Relaxed structures from a DFT study of interstitial H at the Frank partial of interstitial type in Si (Fd-3m)

They can include metastable forms and reference structures, such as a clean host or a free molecule. Learned potentials proposed many of the starting structures, and made any amorphous part.

The defect in the dipole's cell (HSi624, charge +1), relaxed in r2SCAN:
625
Lattice="20.0514 -20.3168 -0.0005 20.2121 20.3168 -0.0013 0 0 15.3992" pbc="T T T"
Si 25.357 -12.397 0.02
Si 18.646 -9.76 0.018
Si 14.126 -9.149 0.003
Si 20.895 -9.015 0.039
Si 14.137 -6.761 0.042
Si 25.551 6.808 0.037
Si 18.797 9.021 0.038
Si 25.576 9.198 0
Si 21.044 9.774 0.016
Si 14.338 12.396 0.02
Si 25.371 -10.054 0.058
Si 27.656 -9.53 0.102
Si 27.654 -7.148 0.118
Si 20.915 -6.665 0.079
Si 29.922 -6.584 0.131
Si 23.196 -5.989 0.1
Si 16.372 -5.894 0.067
Si 23.226 -3.615 0.14
Si 16.382 -3.515 0.118
Si 11.799 -2.809 0.12
Si 18.66 -2.737 0.128
Si 21.03 2.752 0.127
Si 27.891 3.241 0.088
Si 23.305 3.541 0.114
Si 16.45 3.604 0.139
Si 23.322 5.922 0.064
Si 16.494 5.98 0.099
Si 9.777 6.558 0.132
Si 18.772 6.671 0.078
Si 12.041 7.138 0.119
Si 12.039 9.518 0.102
Si 14.322 10.053 0.058
Si 29.947 -4.193 0.176
Si 25.52 -2.939 0.167
Si 18.708 -0.365 0.192
Si 20.983 0.38 0.192
H 28.064 1.557 0.219
Si 14.164 2.894 0.167
Si 9.757 4.162 0.176
Si 25.445 -0.517 0.281
Si 14.174 0.473 0.28
Si 11.914 -0.294 0.425
Si 27.757 -0.137 0.464
Si 8.299 -1.336 1.471
Si 31.362 1.354 1.471
Si 6.011 -1.134 1.596
Si 33.657 1.146 1.599
Si 19.743 -19.147 1.75
Si 35.843 -1.946 1.738
Si 33.732 -1.116 1.657
Si 5.951 1.127 1.654
Si 3.841 1.956 1.738
Si 37.808 1.98 1.732
Si 22.086 18.351 1.731
Si 19.938 19.159 1.749
Si 17.56 -15.995 1.835
Si 6.385 -4.762 1.839
Si 8.503 -3.63 1.839
Si 31.193 3.659 1.842
Si 33.314 4.789 1.839
Si 22.129 16.01 1.834
Si 24.117 -16.062 1.869
Si 19.755 -15.204 1.854
Si 26.441 -13.254 1.944
Si 13.085 -13.2 1.868
Si 19.752 -12.874 1.897
Si 15.268 -12.228 1.888
Si 21.987 -12.148 1.919
Si 15.274 -9.87 1.925
Si 10.813 -9.561 1.892
Si 17.503 -9.017 1.947
Si 10.856 -7.184 1.888
Si 33.333 -4.739 1.899
Si 35.626 -4.247 1.869
Si 6.361 4.738 1.898
Si 28.844 7.24 1.894
Si 22.193 9.037 1.945
Si 28.887 9.616 1.893
Si 24.418 9.899 1.924
Si 17.705 12.154 1.919
Si 24.429 12.255 1.886
Si 19.938 12.885 1.896
Si 26.612 13.23 1.865
Si 13.254 13.252 1.945
Si 19.935 15.216 1.853
Si 28.74 -10.446 2.031
Si 22.007 -9.814 1.961
Si 24.283 -9.192 1.986
Si 31.005 -7.507 2.043
Si 24.302 -6.831 2.023
Si 17.518 -6.655 1.988
Si 26.583 -6.224 2.049
Si 12.979 -6.025 1.971
Si 19.78 -5.883 2.008
Si 12.967 -3.59 2.035
Si 19.81 -3.519 2.05
Si 15.228 -2.735 2.05
Si 24.458 2.754 2.041
Si 19.88 3.532 2.049
Si 19.913 5.895 2.006
Si 26.712 6.097 1.974
Si 13.108 6.205 2.047
Si 22.174 6.675 1.987
Si 15.387 6.826 2.021
Si 8.694 7.492 2.042
Si 15.41 9.188 1.985
Si 17.684 9.819 1.96
Si 10.957 10.433 2.032
Si 26.616 -3.821 2.093
Si 22.099 -2.79 2.07
Si 22.118 -0.411 2.126
Si 17.569 0.423 2.124
Si 17.593 2.799 2.067
Si 10.791 3.155 2.136
Si 26.702 3.661 2.076
Si 13.07 3.799 2.083
Si 28.907 -3.234 2.154
Si 15.303 -0.34 2.177
Si 24.384 0.354 2.191
Si 10.877 0.719 2.425
Si 28.844 -0.821 2.51
Si 8.824 -0.066 3.334
Si 30.882 0.069 3.342
Si 5.033 -1.924 3.543
Si 34.643 1.94 3.543
Si 32.549 -1.597 3.583
Si 2.878 -1.157 3.646
Si 36.8 1.17 3.644
Si 7.151 1.597 3.574
Si 20.755 -18.343 3.679
Si 36.84 -1.143 3.663
Si 2.841 1.156 3.663
Si 18.927 18.355 3.678
Si 20.83 -16.001 3.774
Si 23.047 -15.264 3.797
Si 16.468 -15.227 3.766
Si 23.077 -12.951 3.841
Si 16.432 -12.905 3.809
Si 18.644 -12.099 3.826
Si 11.957 -10.224 3.817
Si 9.707 -6.532 3.803
Si 5.18 -4.212 3.755
Si 9.726 -4.143 3.788
Si 32.252 -3.883 3.821
Si 7.444 3.881 3.819
Si 29.97 4.18 3.787
Si 34.512 4.231 3.755
Si 29.992 6.57 3.804
Si 32.127 7.728 3.795
Si 27.738 10.264 3.819
Si 21.05 12.114 3.825
Si 27.783 12.626 3.796
Si 23.261 12.925 3.807
Si 16.615 12.958 3.841
Si 23.225 15.246 3.765
Si 16.644 15.272 3.797
Si 18.859 16.013 3.774
Si 25.357 -12.397 3.87
Si 25.371 -10.055 3.909
Si 18.648 -9.759 3.868
Si 14.118 -9.16 3.853
Si 20.897 -9.012 3.889
Si 14.134 -6.769 3.892
Si 20.92 -6.661 3.929
Si 16.369 -5.898 3.917
Si 23.326 5.917 3.914
Si 16.494 5.979 3.949
Si 18.772 6.67 3.928
Si 25.553 6.81 3.902
Si 18.797 9.021 3.888
Si 25.577 9.199 3.854
Si 21.044 9.774 3.867
Si 14.322 10.053 3.909
Si 14.338 12.396 3.871
Si 27.657 -9.53 3.954
Si 27.655 -7.149 3.973
Si 29.923 -6.586 3.989
Si 23.199 -5.976 3.951
Si 29.947 -4.198 4.048
Si 23.24 -3.6 3.992
Si 16.381 -3.518 3.968
Si 25.526 -2.896 4.021
Si 11.799 -2.809 3.97
Si 18.659 -2.738 3.979
Si 18.707 -0.366 4.042
Si 20.982 0.378 4.044
Si 21.034 2.751 3.976
Si 27.911 2.828 3.967
Si 14.165 2.893 4.017
Si 23.312 3.535 3.968
Si 16.45 3.604 3.99
Si 9.757 4.162 4.026
Si 9.777 6.558 3.982
Si 12.041 7.138 3.97
Si 12.04 9.518 3.954
Si 25.517 -0.473 4.134
Si 14.174 0.473 4.129
Si 11.913 -0.294 4.275
Si 27.773 0.298 4.285
Si 8.298 -1.335 5.321
Si 31.387 1.35 5.331
Si 6.01 -1.134 5.446
Si 33.741 -1.115 5.514
Si 5.95 1.127 5.504
Si 33.676 1.147 5.45
Si 19.741 -19.146 5.599
Si 35.849 -1.948 5.592
Si 3.84 1.956 5.588
Si 37.805 1.98 5.581
Si 22.085 18.352 5.581
Si 19.937 19.16 5.599
Si 24.117 -16.062 5.719
Si 17.561 -15.995 5.685
Si 19.755 -15.203 5.704
Si 13.082 -13.205 5.717
Si 19.754 -12.872 5.747
Si 15.265 -12.229 5.737
Si 10.809 -9.568 5.741
Si 10.855 -7.189 5.737
Si 6.384 -4.761 5.69
Si 33.334 -4.737 5.75
Si 35.627 -4.248 5.719
Si 8.503 -3.63 5.689
Si 31.191 3.651 5.686
Si 6.361 4.738 5.747
Si 33.308 4.785 5.687
Si 28.839 7.22 5.736
Si 28.887 9.6 5.739
Si 24.429 12.255 5.736
Si 19.938 12.885 5.746
Si 26.611 13.231 5.716
Si 19.936 15.216 5.703
Si 22.128 16.012 5.683
Si 26.441 -13.254 5.794
Si 21.988 -12.146 5.769
Si 15.273 -9.872 5.775
Si 22.009 -9.811 5.811
Si 24.285 -9.186 5.835
Si 17.501 -9.018 5.796
Si 17.518 -6.656 5.838
Si 12.977 -6.028 5.82
Si 26.721 6.051 5.816
Si 22.175 6.672 5.837
Si 22.193 9.034 5.795
Si 15.41 9.188 5.835
Si 17.684 9.819 5.81
Si 24.418 9.898 5.776
Si 17.705 12.154 5.768
Si 13.254 13.254 5.796
Si 28.741 -10.446 5.882
Si 31.006 -7.507 5.898
Si 24.306 -6.823 5.872
Si 26.587 -6.208 5.898
Si 19.78 -5.883 5.857
Si 26.623 -3.8 5.935
Si 12.966 -3.592 5.885
Si 19.811 -3.52 5.899
Si 22.099 -2.79 5.919
Si 15.227 -2.736 5.9
Si 24.469 2.747 5.896
Si 17.594 2.798 5.917
Si 19.882 3.531 5.898
Si 26.728 3.609 5.879
Si 13.07 3.798 5.933
Si 19.914 5.894 5.856
Si 13.108 6.204 5.897
Si 15.387 6.825 5.871
Si 8.694 7.492 5.892
Si 10.957 10.433 5.884
Si 28.901 -3.158 5.988
Si 22.123 -0.413 5.974
Si 15.303 -0.341 6.027
Si 17.569 0.422 5.974
Si 24.388 0.351 6.028
Si 10.791 3.155 5.986
Si 28.817 -0.715 6.285
Si 10.877 0.719 6.275
Si 8.824 -0.066 7.184
Si 30.864 0.077 7.192
Si 5.032 -1.922 7.393
Si 32.536 -1.588 7.43
Si 7.15 1.597 7.424
Si 34.649 1.94 7.398
Si 20.752 -18.342 7.529
Si 2.876 -1.156 7.497
Si 36.843 -1.143 7.516
Si 2.839 1.156 7.513
Si 36.804 1.17 7.497
Si 18.929 18.355 7.53
Si 20.831 -16.001 7.624
Si 23.047 -15.263 7.646
Si 16.466 -15.227 7.615
Si 5.179 -4.21 7.605
Si 9.726 -4.146 7.637
Si 29.966 4.171 7.632
Si 34.51 4.231 7.603
Si 29.989 6.563 7.649
Si 32.123 7.725 7.643
Si 27.784 12.621 7.643
Si 23.223 15.248 7.614
Si 16.646 15.271 7.646
Si 18.86 16.013 7.623
Si 23.078 -12.95 7.691
Si 16.431 -12.905 7.657
Si 25.357 -12.395 7.72
Si 18.644 -12.099 7.675
Si 11.956 -10.228 7.665
Si 18.649 -9.758 7.717
Si 14.117 -9.162 7.702
Si 20.897 -9.011 7.738
Si 14.133 -6.77 7.741
Si 9.707 -6.535 7.651
Si 32.249 -3.875 7.669
Si 7.444 3.881 7.669
Si 25.561 6.79 7.737
Si 18.797 9.021 7.738
Si 25.58 9.185 7.699
Si 21.044 9.773 7.716
Si 27.739 10.257 7.663
Si 21.049 12.114 7.674
Si 14.339 12.396 7.721
Si 23.259 12.928 7.655
Si 16.616 12.957 7.691
Si 25.373 -10.052 7.758
Si 27.657 -9.525 7.802
Si 27.655 -7.143 7.818
Si 20.921 -6.66 7.778
Si 29.918 -6.562 7.831
Si 23.2 -5.974 7.799
Si 16.368 -5.898 7.766
Si 23.242 -3.598 7.839
Si 16.381 -3.518 7.817
Si 11.799 -2.81 7.819
Si 18.659 -2.739 7.828
Si 21.036 2.75 7.826
Si 27.899 2.826 7.814
Si 23.313 3.533 7.814
Si 16.451 3.603 7.839
Si 23.328 5.914 7.764
Si 16.494 5.979 7.799
Si 9.777 6.557 7.831
Si 18.772 6.67 7.777
Si 12.042 7.135 7.819
Si 12.041 9.515 7.803
Si 14.323 10.053 7.758
Si 29.938 -4.163 7.877
Si 25.528 -2.889 7.867
Si 18.708 -0.367 7.891
Si 20.983 0.377 7.891
Si 14.165 2.893 7.867
Si 9.757 4.161 7.876
Si 25.519 -0.467 7.978
Si 14.174 0.472 7.979
Si 11.913 -0.295 8.125
Si 27.776 0.306 8.129
Si 8.298 -1.335 9.17
Si 31.385 1.354 9.177
Si 6.01 -1.134 9.296
Si 33.672 1.148 9.302
Si 35.842 -1.946 9.44
Si 33.733 -1.114 9.361
Si 5.95 1.127 9.354
Si 3.839 1.956 9.438
Si 37.805 1.981 9.434
Si 22.085 18.352 9.432
Si 19.741 -19.146 9.451
Si 17.562 -15.994 9.534
Si 6.384 -4.761 9.538
Si 8.503 -3.63 9.538
Si 31.192 3.654 9.531
Si 33.309 4.787 9.537
Si 22.128 16.011 9.534
Si 19.937 19.16 9.451
Si 24.117 -16.062 9.568
Si 19.756 -15.203 9.553
Si 26.441 -13.254 9.643
Si 13.082 -13.203 9.564
Si 19.754 -12.872 9.596
Si 15.265 -12.228 9.586
Si 21.988 -12.145 9.618
Si 15.273 -9.871 9.624
Si 10.809 -9.568 9.588
Si 17.502 -9.017 9.645
Si 10.855 -7.189 9.585
Si 33.334 -4.735 9.595
Si 35.627 -4.247 9.567
Si 6.361 4.738 9.597
Si 28.839 7.221 9.581
Si 22.193 9.034 9.643
Si 28.887 9.6 9.586
Si 24.417 9.9 9.615
Si 17.705 12.154 9.619
Si 24.428 12.256 9.582
Si 19.938 12.885 9.596
Si 26.611 13.231 9.562
Si 13.253 13.255 9.644
Si 19.935 15.216 9.553
Si 28.74 -10.446 9.729
Si 22.01 -9.81 9.66
Si 24.285 -9.186 9.684
Si 31.004 -7.506 9.734
Si 24.306 -6.822 9.72
Si 17.518 -6.656 9.687
Si 26.587 -6.208 9.745
Si 12.977 -6.028 9.669
Si 19.78 -5.883 9.706
Si 12.966 -3.592 9.734
Si 19.811 -3.52 9.748
Si 15.227 -2.736 9.749
Si 24.468 2.748 9.746
Si 19.881 3.531 9.746
Si 26.727 3.61 9.728
Si 19.914 5.894 9.705
Si 26.721 6.052 9.665
Si 13.108 6.203 9.747
Si 22.175 6.672 9.684
Si 15.387 6.825 9.72
Si 8.694 7.492 9.741
Si 15.41 9.188 9.685
Si 17.684 9.819 9.66
Si 10.956 10.434 9.728
Si 26.624 -3.8 9.779
Si 28.901 -3.156 9.836
Si 22.099 -2.79 9.766
Si 22.121 -0.413 9.823
Si 17.569 0.422 9.823
Si 17.594 2.798 9.766
Si 10.791 3.155 9.835
Si 13.07 3.798 9.782
Si 15.303 -0.341 9.876
Si 24.385 0.351 9.872
Si 28.814 -0.711 10.13
Si 10.877 0.718 10.125
Si 8.824 -0.067 11.033
Si 30.86 0.084 11.041
Si 5.034 -1.924 11.243
Si 32.529 -1.587 11.279
Si 2.879 -1.157 11.347
Si 36.799 1.17 11.349
Si 7.151 1.597 11.273
Si 34.643 1.941 11.251
Si 20.754 -18.342 11.38
Si 36.837 -1.143 11.366
Si 2.841 1.156 11.363
Si 34.515 4.233 11.45
Si 18.924 18.355 11.38
Si 20.83 -16.001 11.474
Si 23.047 -15.264 11.496
Si 16.47 -15.226 11.464
Si 23.077 -12.951 11.54
Si 16.433 -12.904 11.506
Si 18.645 -12.098 11.524
Si 11.957 -10.224 11.514
Si 9.707 -6.532 11.499
Si 5.18 -4.213 11.454
Si 9.726 -4.143 11.486
Si 32.253 -3.878 11.516
Si 7.444 3.881 11.519
Si 29.97 4.181 11.476
Si 29.992 6.572 11.494
Si 32.127 7.73 11.491
Si 25.575 9.203 11.543
Si 27.738 10.264 11.508
Si 21.05 12.114 11.524
Si 27.783 12.626 11.491
Si 23.261 12.925 11.505
Si 16.615 12.958 11.54
Si 23.225 15.246 11.464
Si 16.644 15.272 11.496
Si 18.859 16.012 11.474
Si 25.357 -12.397 11.569
Si 25.371 -10.054 11.607
Si 18.649 -9.758 11.566
Si 14.118 -9.16 11.551
Si 20.897 -9.012 11.588
Si 14.134 -6.768 11.591
Si 20.92 -6.661 11.627
Si 23.199 -5.976 11.648
Si 16.369 -5.897 11.616
Si 23.325 5.917 11.613
Si 16.494 5.979 11.649
Si 18.772 6.67 11.626
Si 25.55 6.816 11.569
Si 18.797 9.021 11.587
Si 21.044 9.773 11.565
Si 14.322 10.053 11.607
Si 14.337 12.396 11.569
Si 27.656 -9.529 11.651
Si 27.654 -7.148 11.664
Si 29.921 -6.582 11.672
Si 29.947 -4.193 11.705
Si 23.24 -3.6 11.688
Si 16.381 -3.518 11.667
Si 25.527 -2.897 11.712
Si 11.799 -2.809 11.669
Si 18.659 -2.739 11.677
Si 18.708 -0.367 11.741
Si 20.982 0.378 11.739
Si 21.032 2.751 11.676
Si 27.908 2.828 11.66
Si 14.164 2.893 11.716
Si 23.309 3.534 11.661
Si 16.45 3.604 11.688
Si 9.757 4.162 11.726
Si 9.777 6.558 11.681
Si 12.041 7.138 11.668
Si 12.039 9.518 11.65
Si 25.511 -0.475 11.82
Si 14.174 0.473 11.829
Si 11.914 -0.294 11.975
Si 27.763 0.294 11.978
Si 8.299 -1.336 13.02
Si 31.373 1.359 13.033
Si 6.011 -1.134 13.146
Si 33.724 -1.115 13.211
Si 5.951 1.127 13.203
Si 33.664 1.148 13.155
Si 19.741 -19.147 13.301
Si 35.836 -1.945 13.291
Si 3.841 1.956 13.288
Si 37.805 1.98 13.284
Si 22.086 18.351 13.281
Si 19.938 19.159 13.299
Si 24.117 -16.062 13.418
Si 17.56 -15.995 13.384
Si 19.755 -15.204 13.403
Si 13.087 -13.197 13.411
Si 19.753 -12.873 13.446
Si 15.27 -12.226 13.434
Si 10.813 -9.56 13.437
Si 10.856 -7.183 13.435
Si 6.385 -4.762 13.389
Si 33.332 -4.737 13.445
Si 35.625 -4.247 13.418
Si 8.503 -3.63 13.388
Si 31.202 3.668 13.369
Si 6.361 4.738 13.447
Si 33.32 4.794 13.383
Si 28.845 7.241 13.424
Si 28.887 9.617 13.433
Si 24.429 12.255 13.434
Si 19.938 12.885 13.445
Si 26.612 13.23 13.413
Si 19.935 15.216 13.402
Si 22.129 16.01 13.383
Si 26.441 -13.254 13.493
Si 21.988 -12.147 13.468
Si 15.275 -9.868 13.473
Si 22.008 -9.812 13.51
Si 24.284 -9.19 13.534
Si 17.503 -9.016 13.495
Si 17.518 -6.655 13.537
Si 12.979 -6.025 13.519
Si 26.692 3.68 13.514
Si 26.709 6.109 13.501
Si 22.173 6.675 13.533
Si 22.192 9.037 13.493
Si 15.41 9.188 13.534
Si 17.684 9.819 13.509
Si 24.418 9.899 13.47
Si 17.705 12.154 13.468
Si 13.253 13.253 13.494
Si 28.74 -10.446 13.58
Si 31.004 -7.507 13.586
Si 24.304 -6.827 13.569
Si 26.586 -6.219 13.593
Si 19.78 -5.883 13.555
Si 26.624 -3.812 13.622
Si 12.967 -3.59 13.584
Si 19.81 -3.519 13.598
Si 22.099 -2.791 13.615
Si 15.228 -2.735 13.599
Si 17.593 2.799 13.616
Si 24.456 2.753 13.599
Si 19.88 3.532 13.596
Si 13.07 3.799 13.632
Si 19.913 5.895 13.555
Si 13.108 6.205 13.596
Si 15.387 6.825 13.57
Si 8.694 7.492 13.591
Si 10.956 10.433 13.579
Si 28.92 -3.224 13.665
Si 22.118 -0.412 13.673
Si 15.303 -0.34 13.726
Si 24.385 0.35 13.711
Si 17.569 0.423 13.673
Si 10.791 3.155 13.685
Si 28.844 -0.807 13.928
Si 10.877 0.719 13.974
Si 8.825 -0.067 14.883
Si 30.847 0.075 14.888
Si 5.034 -1.924 15.092
Si 32.524 -1.59 15.132
Si 7.151 1.597 15.123
Si 34.643 1.94 15.099
Si 20.755 -18.342 15.229
Si 2.878 -1.157 15.196
Si 36.841 -1.143 15.212
Si 2.842 1.155 15.212
Si 36.8 1.17 15.198
Si 18.927 18.354 15.228
Si 20.83 -16.001 15.324
Si 23.047 -15.264 15.346
Si 16.468 -15.227 15.315
Si 5.181 -4.213 15.304
Si 9.726 -4.144 15.337
Si 34.512 4.231 15.302
Si 30.045 4.287 15.325
Si 32.151 7.762 15.343
Si 27.784 12.624 15.343
Si 23.225 15.246 15.314
Si 16.644 15.272 15.346
Si 18.859 16.012 15.323
Si 23.077 -12.951 15.39
Si 16.43 -12.905 15.357
Si 18.643 -12.1 15.375
Si 11.966 -10.2 15.365
Si 9.707 -6.534 15.351
Si 32.253 -3.881 15.369
Si 7.444 3.881 15.369
Si 30.013 6.653 15.35
Si 27.739 10.26 15.364
Si 21.05 12.114 15.374
Si 23.261 12.925 15.356
Si 16.615 12.958 15.39
